Relaxed structures from a DFT study of an adlayer of SiH3 on Si-terminated tetragonal WSi2(112)

They can include metastable forms and reference structures, such as a clean host or a free molecule. Learned potentials proposed many of the starting structures, and made any amorphous part.

A slab (H27Si69W24), relaxed in rev-vdW-DF2 with the first 48 atoms held:
120
Lattice="12.8777 0 0 -3.2607 9.6582 0 0 0 25" pbc="T T F"
Si 3.079 3.092 6
Si 9.518 3.092 6
Si -0.154 6.311 6
Si 6.285 6.311 6
Si 3.051 9.531 6
Si 9.49 9.531 6
Si 5.51 2.3 6.67
Si 11.949 2.3 6.67
Si 2.276 5.519 6.67
Si 8.715 5.519 6.67
Si -0.957 8.739 6.67
Si 5.482 8.739 6.67
W 1.479 1.485 7.322
W 7.918 1.485 7.322
W 4.685 4.705 7.322
W 11.124 4.705 7.322
W 1.451 7.924 7.322
W 7.89 7.924 7.322
Si 3.887 0.671 7.973
Si 10.326 0.671 7.973
Si 0.654 3.89 7.973
Si 7.093 3.89 7.973
Si 3.86 7.109 7.973
Si 10.299 7.109 7.973
Si 3.085 3.098 8.643
Si 9.524 3.098 8.643
Si -0.148 6.317 8.643
Si 6.29 6.317 8.643
Si 3.057 9.537 8.643
Si 9.496 9.537 8.643
W 5.493 2.283 9.294
W 11.932 2.283 9.294
W 2.26 5.503 9.294
W 8.699 5.503 9.294
W -0.973 8.722 9.294
W 5.465 8.722 9.294
Si 1.462 1.468 9.946
Si 7.901 1.468 9.946
Si 4.668 4.688 9.946
Si 11.107 4.688 9.946
Si 1.435 7.907 9.946
Si 7.874 7.907 9.946
Si 3.893 0.676 10.616
Si 10.332 0.676 10.616
Si 0.66 3.896 10.616
Si 7.099 3.896 10.616
Si 3.866 7.115 10.616
Si 10.304 7.115 10.616
W 3.09 3.074 11.244
W 6.296 6.294 11.244
W 9.502 9.513 11.244
W 9.512 3.106 11.273
W -0.16 6.325 11.273
W 3.046 9.545 11.273
Si 5.499 2.298 11.922
Si 11.958 2.288 11.904
Si 2.286 5.507 11.904
Si 8.705 5.518 11.922
Si -0.967 8.737 11.922
Si 5.491 8.727 11.904
Si 1.478 1.458 12.732
Si 7.912 1.451 12.721
Si 4.683 4.678 12.731
Si 11.118 4.671 12.721
Si 1.446 7.89 12.721
Si 7.889 7.897 12.732
W 10.356 0.676 13.132
W 0.684 3.896 13.132
W 3.89 7.115 13.132
W 3.915 0.72 13.258
W 7.12 3.939 13.257
W 10.326 7.159 13.258
Si 3.049 3.11 13.822
Si 6.255 6.329 13.823
Si 9.461 9.549 13.822
Si 9.53 2.929 13.887
Si -0.141 6.148 13.887
Si 3.064 9.367 13.888
Si 5.974 1.969 14.529
Si 9.178 5.19 14.529
Si -0.493 8.409 14.529
Si -0.63 2.172 14.572
Si 2.578 5.39 14.571
Si 5.784 8.609 14.572
Si 3.058 1.243 15.644
Si 6.261 4.46 15.641
Si 9.47 7.682 15.645
H 1.659 0.79 15.929
H 4.863 4.005 15.929
H 8.07 7.233 15.932
H 2.916 2.726 15.986
H 6.113 5.945 15.975
H 9.335 9.165 15.989
H 3.881 0.768 16.803
Si 6.375 1.456 16.821
H 7.088 3.995 16.802
Si 9.578 4.675 16.823
H 10.294 7.202 16.802
Si -0.094 7.896 16.823
H 6.021 0.011 16.92
H 9.226 3.229 16.918
H -0.443 6.449 16.918
H 7.85 1.592 17.017
Si -0.471 2.149 16.974
H 11.054 4.814 17.018
Si 2.735 5.368 16.973
H 1.38 8.038 17.023
Si 5.944 8.582 16.975
H 10.075 0.087 17.324
H 0.391 3.32 17.321
H 3.592 6.544 17.319
H 0.166 0.922 17.534
H 3.376 4.144 17.536
H 6.572 7.349 17.532
H 11.085 2.291 17.642
H 1.413 5.507 17.641
H 4.624 8.732 17.646
H 5.661 2.206 17.898
H 8.861 5.423 17.9
H -0.816 8.642 17.898

A slab (H27Si69W24), relaxed in rev-vdW-DF2 with the first 48 atoms held:
120
Lattice="12.8777 0 0 -3.2607 9.6582 0 0 0 25" pbc="T T F"
Si 3.079 3.092 6
Si 9.518 3.092 6
Si -0.154 6.311 6
Si 6.285 6.311 6
Si 3.051 9.531 6
Si 9.49 9.531 6
Si 5.51 2.3 6.67
Si 11.949 2.3 6.67
Si 2.276 5.519 6.67
Si 8.715 5.519 6.67
Si -0.957 8.739 6.67
Si 5.482 8.739 6.67
W 1.479 1.485 7.322
W 7.918 1.485 7.322
W 4.685 4.705 7.322
W 11.124 4.705 7.322
W 1.451 7.924 7.322
W 7.89 7.924 7.322
Si 3.887 0.671 7.973
Si 10.326 0.671 7.973
Si 0.654 3.89 7.973
Si 7.093 3.89 7.973
Si 3.86 7.109 7.973
Si 10.299 7.109 7.973
Si 3.085 3.098 8.643
Si 9.524 3.098 8.643
Si -0.148 6.317 8.643
Si 6.29 6.317 8.643
Si 3.057 9.537 8.643
Si 9.496 9.537 8.643
W 5.493 2.283 9.294
W 11.932 2.283 9.294
W 2.26 5.503 9.294
W 8.699 5.503 9.294
W -0.973 8.722 9.294
W 5.465 8.722 9.294
Si 1.462 1.468 9.946
Si 7.901 1.468 9.946
Si 4.668 4.688 9.946
Si 11.107 4.688 9.946
Si 1.435 7.907 9.946
Si 7.874 7.907 9.946
Si 3.893 0.676 10.616
Si 10.332 0.676 10.616
Si 0.66 3.896 10.616
Si 7.099 3.896 10.616
Si 3.866 7.115 10.616
Si 10.304 7.115 10.616
W 3.09 3.074 11.244
W 6.296 6.294 11.244
W 9.501 9.513 11.244
W 9.512 3.106 11.273
W -0.161 6.325 11.273
W 3.045 9.545 11.273
Si 5.499 2.299 11.922
Si 11.957 2.288 11.903
Si 2.285 5.508 11.904
Si 8.705 5.518 11.923
Si -0.967 8.737 11.922
Si 5.49 8.727 11.904
Si 1.477 1.458 12.732
Si 7.911 1.451 12.722
Si 4.683 4.678 12.731
Si 11.117 4.671 12.722
Si 1.445 7.89 12.721
Si 7.888 7.897 12.732
W 10.355 0.677 13.132
W 0.683 3.896 13.131
W 3.889 7.115 13.132
W 3.914 0.72 13.257
W 7.119 3.939 13.258
W 10.325 7.159 13.258
Si 3.048 3.11 13.821
Si 6.254 6.33 13.821
Si 9.459 9.549 13.821
Si 9.529 2.929 13.888
Si -0.143 6.148 13.888
Si 3.063 9.368 13.889
Si 5.971 1.97 14.53
Si 9.177 5.19 14.531
Si -0.493 8.408 14.53
Si -0.632 2.172 14.569
Si 2.575 5.39 14.571
Si 5.78 8.611 14.57
Si 3.05 1.242 15.642
Si 6.259 4.465 15.642
Si 9.468 7.686 15.646
H 1.652 0.787 15.924
H 4.858 4.016 15.926
H 8.067 7.239 15.929
H 2.904 2.726 15.983
H 6.118 5.949 15.983
H 9.332 9.169 15.991
H 3.872 0.771 16.803
Si 6.361 1.466 16.828
H 7.08 3.991 16.803
Si 9.568 4.683 16.827
H 10.29 7.206 16.804
Si -0.096 7.898 16.824
H 6.009 0.02 16.925
H 9.216 3.236 16.923
H -0.449 6.451 16.917
H 7.835 1.605 17.032
Si -0.477 2.155 16.971
H 11.043 4.821 17.031
Si 2.732 5.367 16.972
H 1.379 8.035 17.022
Si 5.932 8.589 16.972
H 10.048 0.106 17.32
H 0.369 3.338 17.316
H 3.59 6.541 17.319
H 0.173 0.937 17.535
H 3.371 4.141 17.534
H 6.57 7.365 17.535
H 11.075 2.284 17.634
H 1.409 5.506 17.638
H 4.607 8.729 17.633
H 5.638 2.216 17.898
H 8.846 5.431 17.899
H -0.813 8.644 17.9

A slab (H27Si69W24), relaxed in rev-vdW-DF2 with the first 48 atoms held:
120
Lattice="12.8777 0 0 -3.2607 9.6582 0 0 0 25" pbc="T T F"
Si 3.079 3.092 6
Si 9.518 3.092 6
Si -0.154 6.311 6
Si 6.285 6.311 6
Si 3.051 9.531 6
Si 9.49 9.531 6
Si 5.51 2.3 6.67
Si 11.949 2.3 6.67
Si 2.276 5.519 6.67
Si 8.715 5.519 6.67
Si -0.957 8.739 6.67
Si 5.482 8.739 6.67
W 1.479 1.485 7.322
W 7.918 1.485 7.322
W 4.685 4.705 7.322
W 11.124 4.705 7.322
W 1.451 7.924 7.322
W 7.89 7.924 7.322
Si 3.887 0.671 7.973
Si 10.326 0.671 7.973
Si 0.654 3.89 7.973
Si 7.093 3.89 7.973
Si 3.86 7.109 7.973
Si 10.299 7.109 7.973
Si 3.085 3.098 8.643
Si 9.524 3.098 8.643
Si -0.148 6.317 8.643
Si 6.29 6.317 8.643
Si 3.057 9.537 8.643
Si 9.496 9.537 8.643
W 5.493 2.283 9.294
W 11.932 2.283 9.294
W 2.26 5.503 9.294
W 8.699 5.503 9.294
W -0.973 8.722 9.294
W 5.465 8.722 9.294
Si 1.462 1.468 9.946
Si 7.901 1.468 9.946
Si 4.668 4.688 9.946
Si 11.107 4.688 9.946
Si 1.435 7.907 9.946
Si 7.874 7.907 9.946
Si 3.893 0.676 10.616
Si 10.332 0.676 10.616
Si 0.66 3.896 10.616
Si 7.099 3.896 10.616
Si 3.866 7.115 10.616
Si 10.304 7.115 10.616
W 3.071 3.076 11.259
W 9.534 3.103 11.267
W -0.157 6.312 11.261
W 6.295 6.312 11.261
W 3.043 9.534 11.269
W 9.507 9.525 11.252
Si 5.501 2.282 11.901
Si 11.952 2.305 11.913
Si 2.275 5.497 11.931
Si 8.723 5.524 11.911
Si -0.969 8.736 11.94
Si 5.487 8.731 11.895
Si 1.481 1.445 12.731
Si 4.71 4.679 12.727
Si 1.486 7.895 12.709
Si 7.895 1.452 12.753
Si 11.078 4.649 12.771
Si 7.85 7.886 12.759
W 10.332 0.678 13.123
W 7.123 3.9 13.108
W 3.912 7.132 13.131
W 3.929 0.696 13.257
W 0.677 3.913 13.263
W 10.311 7.145 13.274
Si -0.18 6.207 13.775
Si 9.431 9.495 13.797
Si 9.501 2.997 13.889
Si 3.072 3.074 13.868
Si 6.29 6.248 13.88
Si 3.073 9.435 13.894
Si 5.92 2.148 14.518
Si 8.823 5.366 14.524
Si 5.654 8.685 14.535
Si 12.168 2.068 14.553
Si 2.918 5.336 14.599
Si -0.338 8.35 14.62
Si 3.048 1.271 15.573
H 2.756 2.817 15.616
Si 0.245 4.412 15.802
Si 9.814 7.644 15.809
H 1.68 0.882 16.019
H -1.206 4.612 16.15
H 8.334 7.754 16.053
H 0.879 5.678 16.317
H -2.542 8.9 16.456
H 3.977 1.296 16.738
H 7.071 4.271 16.711
H 10.323 6.579 16.741
H 11.054 0.299 16.768
Si 6.408 1.757 16.806
H 0.784 3.412 16.787
Si 8.393 4.958 16.839
Si 11.816 1.578 16.865
H 7.897 1.89 16.862
Si 3.485 5.064 16.912
H 4.977 5.178 16.873
Si 5.44 8.4 16.89
H 1.605 7.968 17.047
Si 0.116 8.072 16.987
H 6.054 0.34 17.126
H 4.037 7.958 17.127
H 6.36 7.314 17.338
H 9.397 3.99 17.371
H 10.957 2.582 17.556
H 3.135 3.762 17.551
H -0.516 6.865 17.575
H 0.16 1.335 17.686
H 5.697 9.615 17.71
H 5.783 2.647 17.828
H 8.203 6.051 17.832
H 2.916 6.152 17.752
H -0.317 9.23 17.822

A slab (H30Si70W24), relaxed in rev-vdW-DF2 with the first 48 atoms held:
124
Lattice="12.8777 0 0 -3.2607 9.6582 0 0 0 25" pbc="T T F"
Si 3.079 3.092 6
Si 9.518 3.092 6
Si -0.154 6.311 6
Si 6.285 6.311 6
Si 3.051 9.531 6
Si 9.49 9.531 6
Si 5.51 2.3 6.67
Si 11.949 2.3 6.67
Si 2.276 5.519 6.67
Si 8.715 5.519 6.67
Si -0.957 8.739 6.67
Si 5.482 8.739 6.67
W 1.479 1.485 7.322
W 7.918 1.485 7.322
W 4.685 4.705 7.322
W 11.124 4.705 7.322
W 1.451 7.924 7.322
W 7.89 7.924 7.322
Si 3.887 0.671 7.973
Si 10.326 0.671 7.973
Si 0.654 3.89 7.973
Si 7.093 3.89 7.973
Si 3.86 7.109 7.973
Si 10.299 7.109 7.973
Si 3.085 3.098 8.643
Si 9.524 3.098 8.643
Si -0.148 6.317 8.643
Si 6.29 6.317 8.643
Si 3.057 9.537 8.643
Si 9.496 9.537 8.643
W 5.493 2.283 9.294
W 11.932 2.283 9.294
W 2.26 5.503 9.294
W 8.699 5.503 9.294
W -0.973 8.722 9.294
W 5.465 8.722 9.294
Si 1.462 1.468 9.946
Si 7.901 1.468 9.946
Si 4.668 4.688 9.946
Si 11.107 4.688 9.946
Si 1.435 7.907 9.946
Si 7.874 7.907 9.946
Si 3.893 0.676 10.616
Si 10.332 0.676 10.616
Si 0.66 3.896 10.616
Si 7.099 3.896 10.616
Si 3.866 7.115 10.616
Si 10.304 7.115 10.616
W 6.297 6.293 11.237
W 3.088 3.07 11.252
W 9.514 3.096 11.255
W -0.16 6.323 11.274
W 3.047 9.546 11.282
W 9.496 9.518 11.285
Si 5.51 2.301 11.935
Si 2.281 5.51 11.906
Si 8.711 5.52 11.93
Si -0.965 8.726 11.929
Si 5.488 8.723 11.902
Si 11.939 2.277 12.002
Si 1.521 1.444 12.652
Si 7.884 1.445 12.712
Si 4.695 4.685 12.7
Si 11.145 4.683 12.704
Si 1.443 7.88 12.726
Si 7.899 7.881 12.751
W 3.884 7.112 13.119
W 3.937 0.716 13.242
W 10.294 0.652 13.187
W 0.724 3.897 13.151
W 7.12 3.937 13.254
W 10.334 7.148 13.254
Si 9.514 2.976 13.774
Si 3.107 3.124 13.811
Si 6.258 6.317 13.8
Si -0.132 6.144 13.896
Si 3.059 9.373 13.892
Si 9.4 9.64 13.925
Si -0.496 8.406 14.52
Si 6.016 1.963 14.611
Si 9.249 5.143 14.591
Si 2.622 5.404 14.575
Si 5.671 8.545 14.552
Si 0.163 2.212 14.879
Si 3.146 1.233 15.592
Si 6.299 4.533 15.637
Si 9.442 7.708 15.564
Si 10.102 1.19 15.686
H 1.696 0.831 15.793
H 9.254 9.25 15.754
H 4.862 4.223 15.915
H 6.297 6.036 15.948
H 8.047 7.33 15.935
H 3.057 2.702 16.008
H 8.712 1.555 16.106
H 10.904 2.393 16.142
H 10.562 0.152 16.676
H 3.809 0.654 16.8
H 7.078 4.055 16.823
H 10.301 7.488 16.77
Si -0.1 7.974 16.832
Si 2.341 5.137 16.94
Si 5.416 8.153 16.918
Si 6.117 1.653 17.034
Si 9.585 4.812 16.96
H -0.364 6.507 16.958
H 4.347 7.111 16.968
H 1.358 8.204 17.032
H 0.993 4.524 17.127
H 5.926 0.181 17.196
H 11.056 4.957 17.167
Si 0.2 2.021 17.307
H 9.174 3.44 17.356
H 7.429 2.006 17.64
H 3.374 4.269 17.577
H 6.629 7.644 17.623
H 12.649 0.637 17.671
H 2.353 6.435 17.663
H 4.924 9.338 17.672
H 1.585 2.204 17.837
H 5.062 2.385 17.799
H 8.861 5.774 17.844
H -0.871 8.686 17.895
H -0.71 2.996 17.975

A slab (H30Si70W24), relaxed in rev-vdW-DF2 with the first 48 atoms held:
124
Lattice="12.8777 0 0 -3.2607 9.6582 0 0 0 25" pbc="T T F"
Si 3.079 3.092 6
Si 9.518 3.092 6
Si -0.154 6.311 6
Si 6.285 6.311 6
Si 3.051 9.531 6
Si 9.49 9.531 6
Si 5.51 2.3 6.67
Si 11.949 2.3 6.67
Si 2.276 5.519 6.67
Si 8.715 5.519 6.67
Si -0.957 8.739 6.67
Si 5.482 8.739 6.67
W 1.479 1.485 7.322
W 7.918 1.485 7.322
W 4.685 4.705 7.322
W 11.124 4.705 7.322
W 1.451 7.924 7.322
W 7.89 7.924 7.322
Si 3.887 0.671 7.973
Si 10.326 0.671 7.973
Si 0.654 3.89 7.973
Si 7.093 3.89 7.973
Si 3.86 7.109 7.973
Si 10.299 7.109 7.973
Si 3.085 3.098 8.643
Si 9.524 3.098 8.643
Si -0.148 6.317 8.643
Si 6.29 6.317 8.643
Si 3.057 9.537 8.643
Si 9.496 9.537 8.643
W 5.493 2.283 9.294
W 11.932 2.283 9.294
W 2.26 5.503 9.294
W 8.699 5.503 9.294
W -0.973 8.722 9.294
W 5.465 8.722 9.294
Si 1.462 1.468 9.946
Si 7.901 1.468 9.946
Si 4.668 4.688 9.946
Si 11.107 4.688 9.946
Si 1.435 7.907 9.946
Si 7.874 7.907 9.946
Si 3.893 0.676 10.616
Si 10.332 0.676 10.616
Si 0.66 3.896 10.616
Si 7.099 3.896 10.616
Si 3.866 7.115 10.616
Si 10.304 7.115 10.616
W 3.066 3.071 11.269
W 9.523 3.084 11.287
W -0.156 6.301 11.298
W 6.297 6.295 11.26
W 3.043 9.544 11.291
W 9.485 9.521 11.256
Si 5.495 2.289 11.929
Si 11.929 2.309 11.87
Si 2.279 5.501 11.928
Si 8.709 5.507 11.94
Si -0.954 8.709 11.941
Si 5.484 8.719 11.897
Si 1.538 1.448 12.629
Si 7.897 1.443 12.721
Si 4.694 4.675 12.699
Si 11.119 4.664 12.714
Si 1.472 7.891 12.69
Si 7.884 7.866 12.725
W 3.904 7.117 13.119
W 10.341 0.684 13.242
W 7.11 3.924 13.247
W 3.908 0.699 13.274
W 0.678 3.904 13.263
W 10.33 7.13 13.272
Si 9.489 2.998 13.832
Si -0.145 6.202 13.846
Si 6.288 6.325 13.849
Si 9.511 9.433 13.761
Si 3.069 3.109 13.856
Si 3.046 9.361 13.903
Si -0.478 1.961 14.326
Si 5.648 8.573 14.549
Si 5.989 1.95 14.561
Si 2.892 5.376 14.643
Si -0.433 8.369 14.641
Si 9.192 5.175 14.659
Si 2.992 1.297 15.609
Si 6.232 4.458 15.582
Si 10.471 0.963 15.725
Si 9.574 7.727 15.698
H 4.815 4.037 15.815
Si 0.132 4.151 15.823
H 1.558 0.995 15.918
H 11.949 1.85 15.9
H 2.961 2.817 15.868
H 6.116 5.97 15.88
H 8.109 7.492 15.928
H -1.356 4.176 16.014
H 9.745 9.168 16.142
H 9.664 1.948 16.494
H 0.599 5.417 16.464
H 7.73 9.641 16.724
H 3.796 0.895 16.801
H 0.616 3.09 16.77
H 6.956 4.027 16.814
H 10.281 7.037 16.82
Si 6.217 1.612 16.929
Si 5.373 8.352 16.937
H 5.973 0.149 17.097
Si 9.269 4.936 17.118
Si 2.987 5.327 17.084
H 3.981 7.851 17.08
Si -0.241 8.128 17.054
H 7.629 1.885 17.311
H 8.966 3.502 17.389
H 1.191 8.392 17.369
H 4.399 5.537 17.516
H -0.552 6.731 17.457
H 6.346 7.417 17.57
H 2.543 4.038 17.688
H 10.599 5.194 17.739
H 2.185 6.437 17.668
H 5.449 9.642 17.682
H 8.252 5.768 17.831
H 5.319 2.365 17.855
H -1.106 9.034 17.864

A slab (H30Si70W24), relaxed in rev-vdW-DF2 with the first 48 atoms held:
124
Lattice="12.8777 0 0 -3.2607 9.6582 0 0 0 25" pbc="T T F"
Si 3.079 3.092 6
Si 9.518 3.092 6
Si -0.154 6.311 6
Si 6.285 6.311 6
Si 3.051 9.531 6
Si 9.49 9.531 6
Si 5.51 2.3 6.67
Si 11.949 2.3 6.67
Si 2.276 5.519 6.67
Si 8.715 5.519 6.67
Si -0.957 8.739 6.67
Si 5.482 8.739 6.67
W 1.479 1.485 7.322
W 7.918 1.485 7.322
W 4.685 4.705 7.322
W 11.124 4.705 7.322
W 1.451 7.924 7.322
W 7.89 7.924 7.322
Si 3.887 0.671 7.973
Si 10.326 0.671 7.973
Si 0.654 3.89 7.973
Si 7.093 3.89 7.973
Si 3.86 7.109 7.973
Si 10.299 7.109 7.973
Si 3.085 3.098 8.643
Si 9.524 3.098 8.643
Si -0.148 6.317 8.643
Si 6.29 6.317 8.643
Si 3.057 9.537 8.643
Si 9.496 9.537 8.643
W 5.493 2.283 9.294
W 11.932 2.283 9.294
W 2.26 5.503 9.294
W 8.699 5.503 9.294
W -0.973 8.722 9.294
W 5.465 8.722 9.294
Si 1.462 1.468 9.946
Si 7.901 1.468 9.946
Si 4.668 4.688 9.946
Si 11.107 4.688 9.946
Si 1.435 7.907 9.946
Si 7.874 7.907 9.946
Si 3.893 0.676 10.616
Si 10.332 0.676 10.616
Si 0.66 3.896 10.616
Si 7.099 3.896 10.616
Si 3.866 7.115 10.616
Si 10.304 7.115 10.616
W 6.298 6.29 11.244
W 9.505 9.516 11.241
W 3.074 3.075 11.259
W 9.513 3.104 11.278
W -0.152 6.305 11.273
W 3.039 9.546 11.271
Si 5.5 2.296 11.92
Si 11.95 2.285 11.92
Si 2.275 5.503 11.912
Si 8.709 5.512 11.934
Si -0.963 8.723 11.937
Si 5.498 8.733 11.899
Si 1.491 1.45 12.712
Si 7.914 1.444 12.716
Si 11.11 4.649 12.713
Si 4.691 4.676 12.715
Si 1.476 7.905 12.696
Si 7.878 7.883 12.702
W 10.362 0.667 13.123
W 3.906 7.13 13.112
W 0.675 3.903 13.246
W 10.33 7.13 13.233
W 3.913 0.714 13.271
W 7.118 3.937 13.254
Si 6.257 6.32 13.813
Si 9.469 9.458 13.818
Si 9.52 2.905 13.892
Si 3.062 3.12 13.858
Si -0.161 6.249 13.863
Si 3.07 9.364 13.893
Si 5.973 1.973 14.505
Si 2.753 5.403 14.546
Si -0.535 1.956 14.6
Si 9.245 5.125 14.598
Si -0.465 8.443 14.624
Si 5.788 8.612 14.572
Si 9.37 7.622 15.539
Si 3.062 1.342 15.614
Si -0.092 4.445 15.592
H 9.063 9.141 15.645
Si 6.316 4.42 15.662
H -0.533 5.938 15.668
H 2.919 2.874 15.817
H 1.642 0.979 15.933
H 7.979 7.181 15.854
H 4.894 4.029 15.957
H 11.479 3.906 16.085
H 6.319 5.867 16.114
H 3.889 1.056 16.826
Si 6.425 1.414 16.768
H 7.101 3.757 16.753
H 0.839 4.459 16.752
H 10.171 7.475 16.792
H 2.767 9.629 16.79
H 7.913 1.499 16.904
Si 2.991 5.568 16.918
Si -0.545 1.678 17.036
Si 9.377 4.863 17.037
Si 5.891 8.569 16.98
H 4.302 6.25 17.112
Si -0.296 8.209 17.066
H 9.295 3.387 17.238
H 9.912 0.139 17.35
H 1.121 8.502 17.417
H 12.616 0.296 17.518
H 1.941 6.45 17.496
H -0.595 6.831 17.544
H 6.626 7.397 17.538
H 11.01 2.091 17.581
H 10.668 5.34 17.613
H 4.558 8.61 17.642
H 0.506 2.54 17.652
H 3.005 4.273 17.665
H 8.291 5.539 17.808
H -1.185 9.138 17.822
H 5.779 2.099 17.928

A slab (H30Si70W24), relaxed in rev-vdW-DF2 with the first 48 atoms held:
124
Lattice="12.8777 0 0 -3.2607 9.6582 0 0 0 25" pbc="T T F"
Si 3.079 3.092 6
Si 9.518 3.092 6
Si -0.154 6.311 6
Si 6.285 6.311 6
Si 3.051 9.531 6
Si 9.49 9.531 6
Si 5.51 2.3 6.67
Si 11.949 2.3 6.67
Si 2.276 5.519 6.67
Si 8.715 5.519 6.67
Si -0.957 8.739 6.67
Si 5.482 8.739 6.67
W 1.479 1.485 7.322
W 7.918 1.485 7.322
W 4.685 4.705 7.322
W 11.124 4.705 7.322
W 1.451 7.924 7.322
W 7.89 7.924 7.322
Si 3.887 0.671 7.973
Si 10.326 0.671 7.973
Si 0.654 3.89 7.973
Si 7.093 3.89 7.973
Si 3.86 7.109 7.973
Si 10.299 7.109 7.973
Si 3.085 3.098 8.643
Si 9.524 3.098 8.643
Si -0.148 6.317 8.643
Si 6.29 6.317 8.643
Si 3.057 9.537 8.643
Si 9.496 9.537 8.643
W 5.493 2.283 9.294
W 11.932 2.283 9.294
W 2.26 5.503 9.294
W 8.699 5.503 9.294
W -0.973 8.722 9.294
W 5.465 8.722 9.294
Si 1.462 1.468 9.946
Si 7.901 1.468 9.946
Si 4.668 4.688 9.946
Si 11.107 4.688 9.946
Si 1.435 7.907 9.946
Si 7.874 7.907 9.946
Si 3.893 0.676 10.616
Si 10.332 0.676 10.616
Si 0.66 3.896 10.616
Si 7.099 3.896 10.616
Si 3.866 7.115 10.616
Si 10.304 7.115 10.616
W 3.093 3.082 11.24
W 9.511 3.075 11.256
W -0.139 6.319 11.258
W 6.277 6.306 11.264
W 3.054 9.53 11.273
W 9.484 9.528 11.271
Si 5.499 2.297 11.935
Si 11.945 2.284 11.92
Si 2.288 5.517 11.907
Si 8.721 5.494 11.92
Si -0.957 8.738 11.917
Si 5.479 8.725 11.95
Si 1.451 1.439 12.727
Si 7.938 1.451 12.697
Si 4.672 4.659 12.714
Si 11.13 4.674 12.719
Si 1.424 7.871 12.73
Si 7.944 7.898 12.691
W 0.686 3.893 13.106
W 10.353 7.121 13.138
W 3.896 0.71 13.248
W 10.367 0.711 13.243
W 7.12 3.905 13.239
W 3.885 7.135 13.262
Si 3.045 3.094 13.806
Si 9.525 3.102 13.842
Si 6.28 6.223 13.839
Si 3.018 9.432 13.804
Si -0.156 6.16 13.867
Si 9.513 9.434 13.906
Si 2.415 5.353 14.545
Si -0.59 8.427 14.529
Si 6.045 1.919 14.646
Si -0.399 2.099 14.607
Si 9.17 5.368 14.579
Si 6.196 8.404 14.608
Si 6.125 4.417 15.539
Si 3.101 1.245 15.629
Si 9.546 1.281 15.593
H 5.89 5.958 15.605
Si 3.494 7.6 15.805
H 1.698 0.788 15.902
H 9.298 2.783 15.857
H 4.703 4.078 15.858
H 8.196 0.763 15.957
H 2.961 2.726 15.978
H 2.041 7.866 16.094
H 4.148 8.789 16.433
H 10.451 0.998 16.738
H 3.954 6.508 16.745
H 3.894 0.753 16.791
H 0.613 4.348 16.785
H 6.938 4.298 16.781
H 11.022 4.681 16.907
Si 1.925 5.058 16.891
Si 9.589 5.091 16.918
H -0.706 6.481 16.87
Si -0.73 7.972 16.869
H 8.241 8.272 16.925
Si -0.218 1.876 17.032
Si 6.763 8.066 16.952
Si 6.132 1.755 17.122
H 12.48 0.433 17.363
H -2.045 8.433 17.403
H 5.934 0.327 17.492
H 6.512 6.688 17.461
H 7.466 2.189 17.632
H 1.122 2.264 17.551
H 2.93 4.206 17.596
H 9.461 6.405 17.608
H 8.829 4.075 17.703
H 1.682 6.254 17.741
H 5.097 2.577 17.819
H 11.649 2.684 17.778
H 0.355 8.448 17.775
H 6.118 8.995 17.922
